Relaxed structures: F-43m InAs(100) on P4/nmm Bi2OS2(001)

4 cells of InAs(100) on 5 of Bi2OS2(001), with [01-1] along [120]; the film is strained by +2.6% and +2.6% in the plane and −3.2% along its normal. The learned potential PET-MAD placed the film on the substrate, for up to three pairs of terminations. DFT then relaxed up to 6 Å on each side of the interface, with the rest of the substrate held and the rest of the film rigid, and the same atoms of each slab alone.

The interface (32 As, 40 Bi, 32 In, 20 O and 40 S atoms), relaxed in r2SCAN+rVV10:
164
Lattice="3.9508 7.9017 0 -7.9017 3.9508 0 0 0 64" pbc="T T F"
S -3.947 1.98 7.657
S 0.004 1.979 7.657
S -3.947 5.93 7.657
S 0.004 5.93 7.657
S -3.947 9.881 7.657
Bi -5.934 3.952 8
Bi -1.984 3.952 8
Bi 1.967 3.952 8
Bi -1.984 7.903 8
Bi 1.967 7.903 8
S -5.926 3.952 10.485
S -1.975 3.952 10.485
S 1.976 3.952 10.485
S -1.975 7.903 10.485
S 1.976 7.903 10.485
Bi -3.951 1.975 11.82
Bi 0 1.975 11.82
Bi -3.951 5.926 11.82
Bi 0 5.926 11.82
Bi -3.951 9.877 11.82
O 0 0 13.075
O -1.975 1.975 13.075
O -3.951 3.951 13.075
O 0 3.951 13.075
O -5.926 5.926 13.075
O -1.975 5.926 13.075
O 1.975 5.926 13.075
O -3.951 7.902 13.075
O 0 7.902 13.075
O -1.975 9.877 13.075
Bi -5.926 3.951 14.33
Bi -1.975 3.951 14.33
Bi 1.975 3.951 14.33
Bi -1.975 7.902 14.33
Bi 1.975 7.902 14.33
S -3.951 1.975 15.681
S 0 1.975 15.681
S -3.951 5.926 15.681
S 0 5.926 15.681
S -3.951 9.877 15.681
Bi -3.951 1.975 18.185
Bi 0 1.975 18.185
Bi -3.951 5.926 18.185
Bi 0 5.926 18.185
Bi -3.951 9.877 18.185
S -5.926 3.951 18.546
S -1.975 3.951 18.546
S 1.975 3.951 18.546
S -1.975 7.902 18.546
S 1.975 7.902 18.546
S -3.951 1.975 21.524
S 0 1.975 21.524
S -3.951 5.926 21.524
S 0 5.926 21.524
S -3.951 9.877 21.524
Bi -5.926 3.951 21.885
Bi -1.975 3.951 21.885
Bi 1.975 3.951 21.885
Bi -1.975 7.902 21.885
Bi 1.975 7.902 21.885
S -5.926 3.951 24.389
S -1.975 3.951 24.389
S 1.975 3.951 24.389
S -1.975 7.902 24.389
S 1.975 7.902 24.389
Bi -3.951 1.975 25.74
Bi 0 1.975 25.74
Bi -3.951 5.926 25.74
Bi 0 5.926 25.74
Bi -3.951 9.877 25.74
O 0 0 26.995
O -1.975 1.975 26.995
O -3.951 3.951 26.995
O 0 3.951 26.995
O -5.926 5.926 26.995
O -1.975 5.926 26.995
O 1.975 5.926 26.995
O -3.951 7.902 26.995
O 0 7.902 26.995
O -1.975 9.877 26.995
Bi -5.926 3.951 28.25
Bi -1.975 3.951 28.25
Bi 1.975 3.951 28.25
Bi -1.975 7.902 28.25
Bi 1.975 7.902 28.25
S -0.051 5.909 29.53
S -3.9 9.895 29.537
S -3.988 2.034 29.622
S -0.003 1.978 29.608
S -3.909 5.872 29.619
S -5.919 7.905 31.839
S 1.966 7.905 31.85
Bi 0.061 5.975 31.99
Bi -4.006 9.825 31.996
Bi -0.006 1.98 32.101
Bi -3.936 5.97 32.142
Bi -0.009 9.841 32.147
S -1.971 7.91 32.287
S -5.95 3.976 32.486
S -1.957 3.95 32.515
In -1.213 4.806 35.082
In -2.743 11.12 35.071
As 1.146 3.905 35.417
As 2.812 8.102 35.413
As -3.32 6.142 35.528
As -0.639 9.785 35.532
In 0.003 2.047 37.036
In 1.973 6.004 36.965
In -1.982 7.968 37.037
In -3.955 4.016 37.092
As -1.963 3.032 38.544
As -5.941 5.012 38.546
As 0.006 6.97 38.506
As -3.965 8.978 38.505
In -0.99 5.01 40.002
In -4.941 6.986 40.002
In 0.985 8.961 40.002
In -2.966 10.937 40.002
As 0.985 4.023 41.476
As -2.966 5.998 41.476
As 2.961 7.973 41.476
As -0.99 9.949 41.476
In -0.002 2.047 42.949
In -3.953 4.023 42.949
In 1.973 5.998 42.949
In -1.978 7.973 42.949
As -1.978 3.035 44.423
As -5.929 5.01 44.423
As -0.002 6.986 44.423
As -3.953 8.961 44.423
In -0.99 5.01 45.897
In -4.941 6.986 45.897
In 0.985 8.961 45.897
In -2.966 10.937 45.897
As 0.985 4.023 47.37
As -2.966 5.998 47.37
As 2.961 7.973 47.37
As -0.99 9.949 47.37
In -0.002 2.047 48.844
In -3.953 4.023 48.844
In 1.973 5.998 48.844
In -1.978 7.973 48.844
As -1.978 3.035 50.317
As -5.929 5.01 50.317
As -0.002 6.986 50.317
As -3.953 8.961 50.317
In -0.99 5.01 51.791
In -4.941 6.986 51.791
In 0.985 8.961 51.791
In -2.966 10.937 51.791
As 0.986 4.018 53.255
As -2.97 5.996 53.254
As 2.956 7.972 53.254
As -0.99 9.944 53.255
In -0.009 2.046 54.746
In -3.958 4.022 54.746
In 1.968 5.998 54.746
In -1.985 7.972 54.746
As -1.852 3.297 56.306
As -6.06 4.758 56.303
As -0.134 6.733 56.303
As -3.828 9.223 56.306
In -4.943 6.99 56.391
In 0.983 8.965 56.391

The strained slab of F-43m InAs(100) alone (32 As and 32 In atoms), relaxed in r2SCAN+rVV10:
64
Lattice="3.9508 7.9017 0 -7.9017 3.9508 0 0 0 34.56" pbc="T T F"
In -0.992 5.014 6.694
In -2.967 10.94 6.694
As 1.241 3.898 6.828
As -3.224 6.131 6.828
As 2.702 8.106 6.827
As -0.735 9.825 6.827
In -0.004 2.051 8.412
In -3.956 4.027 8.412
In 1.971 6.003 8.412
In -1.98 7.978 8.412
As -1.979 3.042 9.912
As -5.932 5.013 9.913
As -0.006 6.988 9.913
As -3.955 8.968 9.912
In -0.994 5.016 11.385
In -4.945 6.991 11.385
In 0.981 8.967 11.385
In -2.97 10.942 11.385
As 0.981 4.028 12.858
As -2.97 6.003 12.858
As 2.957 7.979 12.858
As -0.994 9.954 12.858
In -0.006 2.053 14.332
In -3.957 4.028 14.332
In 1.969 6.003 14.332
In -1.982 7.979 14.332
As -1.982 3.04 15.806
As -5.933 5.016 15.806
As -0.006 6.991 15.806
As -3.957 8.967 15.806
In -0.994 5.016 17.279
In -4.945 6.991 17.279
In 0.981 8.967 17.279
In -2.97 10.942 17.279
As 0.981 4.028 18.753
As -2.97 6.003 18.753
As 2.957 7.979 18.753
As -0.994 9.954 18.753
In -0.006 2.053 20.226
In -3.957 4.028 20.226
In 1.969 6.003 20.226
In -1.982 7.979 20.226
As -1.982 3.04 21.7
As -5.933 5.016 21.7
As -0.006 6.991 21.7
As -3.957 8.967 21.7
In -0.994 5.016 23.173
In -4.945 6.991 23.173
In 0.981 8.967 23.173
In -2.97 10.942 23.173
As 0.982 4.023 24.637
As -2.974 6.002 24.636
As 2.952 7.977 24.636
As -0.994 9.949 24.637
In -0.013 2.051 26.129
In -3.962 4.028 26.128
In 1.964 6.003 26.128
In -1.989 7.978 26.129
As -1.856 3.303 27.689
As -6.064 4.763 27.686
As -0.138 6.739 27.686
As -3.832 9.229 27.689
In -4.947 6.995 27.773
In 0.979 8.97 27.773

The interface (32 As, 40 Bi, 32 In, 20 O and 40 S atoms), relaxed in r2SCAN+rVV10:
164
Lattice="3.9508 7.9017 0 -7.9017 3.9508 0 0 0 64" pbc="T T F"
S -3.947 1.98 6.864
S 0.004 1.979 6.864
S -3.947 5.93 6.864
S 0.004 5.93 6.864
S -3.947 9.881 6.864
Bi -5.934 3.952 7.207
Bi -1.984 3.952 7.207
Bi 1.967 3.952 7.207
Bi -1.984 7.903 7.207
Bi 1.967 7.903 7.207
S -5.926 3.952 9.693
S -1.975 3.952 9.693
S 1.976 3.952 9.693
S -1.975 7.903 9.693
S 1.976 7.903 9.693
Bi -3.951 1.975 11.027
Bi 0 1.975 11.027
Bi -3.951 5.926 11.027
Bi 0 5.926 11.027
Bi -3.951 9.877 11.027
O 0 0 12.282
O -1.975 1.975 12.282
O -3.951 3.951 12.282
O 0 3.951 12.282
O -5.926 5.926 12.282
O -1.975 5.926 12.282
O 1.975 5.926 12.282
O -3.951 7.902 12.282
O 0 7.902 12.282
O -1.975 9.877 12.282
Bi -5.926 3.951 13.537
Bi -1.975 3.951 13.537
Bi 1.975 3.951 13.537
Bi -1.975 7.902 13.537
Bi 1.975 7.902 13.537
S -3.951 1.975 14.889
S 0 1.975 14.889
S -3.951 5.926 14.889
S 0 5.926 14.889
S -3.951 9.877 14.889
Bi -3.951 1.975 17.392
Bi 0 1.975 17.392
Bi -3.951 5.926 17.392
Bi 0 5.926 17.392
Bi -3.951 9.877 17.392
S -5.926 3.951 17.754
S -1.975 3.951 17.754
S 1.975 3.951 17.754
S -1.975 7.902 17.754
S 1.975 7.902 17.754
S -3.951 1.975 20.731
S 0 1.975 20.731
S -3.951 5.926 20.731
S 0 5.926 20.731
S -3.951 9.877 20.731
Bi -5.926 3.951 21.092
Bi -1.975 3.951 21.092
Bi 1.975 3.951 21.092
Bi -1.975 7.902 21.092
Bi 1.975 7.902 21.092
S -5.926 3.951 23.596
S -1.975 3.951 23.596
S 1.975 3.951 23.596
S -1.975 7.902 23.596
S 1.975 7.902 23.596
Bi -3.951 1.975 24.948
Bi 0 1.975 24.948
Bi -3.951 5.926 24.948
Bi 0 5.926 24.948
Bi -3.951 9.877 24.948
O 0 0 26.202
O -1.975 1.975 26.202
O -3.951 3.951 26.202
O 0 3.951 26.202
O -5.926 5.926 26.202
O -1.975 5.926 26.202
O 1.975 5.926 26.202
O -3.951 7.902 26.202
O 0 7.902 26.202
O -1.975 9.877 26.202
Bi -5.926 3.951 27.457
Bi -1.975 3.951 27.457
Bi 1.975 3.951 27.457
Bi -1.975 7.902 27.457
Bi 1.975 7.902 27.457
S -3.97 2.04 28.684
S -0.014 5.869 28.729
S 0.037 2.027 28.878
S -3.907 9.858 28.879
S -3.845 5.918 29.129
S 1.81 7.916 30.849
Bi -3.554 2.187 31.14
Bi -0.674 3.029 31.088
Bi -0.043 6.136 31.246
Bi -3.916 10.295 31.349
Bi -4.072 6.231 31.616
S -1.941 8.239 31.6
S -5.995 4.391 31.749
S 2.132 4.501 32.139
As 0.657 1.689 33.154
S -2.716 4.369 33.495
As -0.717 8.149 33.554
In 3.366 7.792 34.647
In 2.251 5.169 34.674
In -4.157 2.614 34.79
In -2.068 6.366 34.975
As -4.162 7.407 36.147
As -2.171 1.444 36.156
As -6.202 3.512 36.152
As 0.003 5.318 36.189
In -1.102 3.372 37.637
In -5.102 5.403 37.642
In -3.066 9.349 37.637
In 0.847 7.369 37.669
As 0.861 2.434 39.128
As -3.09 4.41 39.128
As 2.836 6.385 39.128
As -1.115 8.36 39.128
In -0.127 0.459 40.602
In -4.078 2.434 40.602
In 1.848 4.41 40.602
In -2.103 6.385 40.602
As -2.103 1.446 42.075
As -6.053 3.422 42.075
As -0.127 5.397 42.075
As -4.078 7.373 42.075
In -1.115 3.422 43.549
In -5.066 5.397 43.549
In 0.861 7.373 43.549
In -3.09 9.348 43.549
As 0.861 2.434 45.022
As -3.09 4.41 45.022
As 2.836 6.385 45.022
As -1.115 8.36 45.022
In -0.127 0.459 46.496
In -4.078 2.434 46.496
In 1.848 4.41 46.496
In -2.103 6.385 46.496
As -2.103 1.446 47.969
As -6.053 3.422 47.969
As -0.127 5.397 47.969
As -4.078 7.373 47.969
In -1.115 3.422 49.443
In -5.066 5.397 49.443
In 0.861 7.373 49.443
In -3.09 9.348 49.443
As 0.861 2.434 50.916
As -3.09 4.41 50.916
As 2.836 6.385 50.916
As -1.115 8.36 50.916
In -0.118 0.485 52.372
In -4.095 2.412 52.379
In 1.831 4.387 52.379
In -2.093 6.411 52.372
As -2.097 1.455 53.877
As -6.058 3.432 53.88
As -0.132 5.408 53.88
As -4.073 7.382 53.877
In -1.596 3.678 55.257
In -4.577 5.17 55.255
In 1.35 7.145 55.255
In -3.572 9.604 55.257
As -3.135 4.329 57.157
As 2.791 6.304 57.157

The strained slab of F-43m InAs(100) alone (32 As and 32 In atoms), relaxed in r2SCAN+rVV10:
64
Lattice="3.9508 7.9017 0 -7.9017 3.9508 0 0 0 38.4" pbc="T T F"
As 0.892 2.447 7.033
As -1.085 8.374 7.032
In 0.167 0.958 8.923
In 1.647 3.917 8.927
In -1.809 6.884 8.923
In -0.329 9.844 8.926
As -2.057 1.447 10.328
As -6.009 3.425 10.328
As -0.083 5.401 10.328
As -4.033 7.373 10.329
In -1.088 3.432 11.827
In -5.005 5.391 11.828
In 0.921 7.366 11.828
In -3.063 9.359 11.827
As 0.904 2.435 13.308
As -3.047 4.41 13.308
As 2.879 6.385 13.308
As -1.071 8.361 13.308
In -0.084 0.459 14.781
In -4.035 2.435 14.781
In 1.892 4.41 14.781
In -2.059 6.385 14.781
As -2.059 1.447 16.255
As -6.01 3.422 16.255
As -0.084 5.398 16.255
As -4.035 7.373 16.255
In -1.071 3.422 17.729
In -5.022 5.398 17.729
In 0.904 7.373 17.729
In -3.047 9.349 17.729
As 0.904 2.435 19.202
As -3.047 4.41 19.202
As 2.879 6.385 19.202
As -1.071 8.361 19.202
In -0.084 0.459 20.676
In -4.035 2.435 20.676
In 1.892 4.41 20.676
In -2.059 6.385 20.676
As -2.059 1.447 22.149
As -6.01 3.422 22.149
As -0.084 5.398 22.149
As -4.035 7.373 22.149
In -1.071 3.422 23.623
In -5.022 5.398 23.623
In 0.904 7.373 23.623
In -3.047 9.349 23.623
As 0.904 2.435 25.096
As -3.047 4.41 25.096
As 2.879 6.385 25.096
As -1.071 8.361 25.096
In -0.074 0.486 26.552
In -4.051 2.412 26.559
In 1.875 4.387 26.559
In -2.05 6.412 26.552
As -2.054 1.456 28.056
As -6.015 3.433 28.06
As -0.089 5.408 28.06
As -4.029 7.382 28.056
In -1.553 3.678 29.437
In -4.533 5.17 29.435
In 1.393 7.146 29.435
In -3.529 9.605 29.437
As -3.092 4.329 31.337
As 2.835 6.305 31.337
